Relaxed crystal structures

V2O5 (P4/n), relaxed in HSEsol:
{"group": "P4/n", "origin": 2, "cell": {"a": 6.289, "c": 4.527}, "sites": [["V", "2a", 0.25, 0.75, 0], ["V", "2c", 0.25, 0.25, 0.3098], ["O", "2c", 0.25, 0.25, 0.6524], ["O", "8g", 0.0338, 0.7163, 0.7859]]}
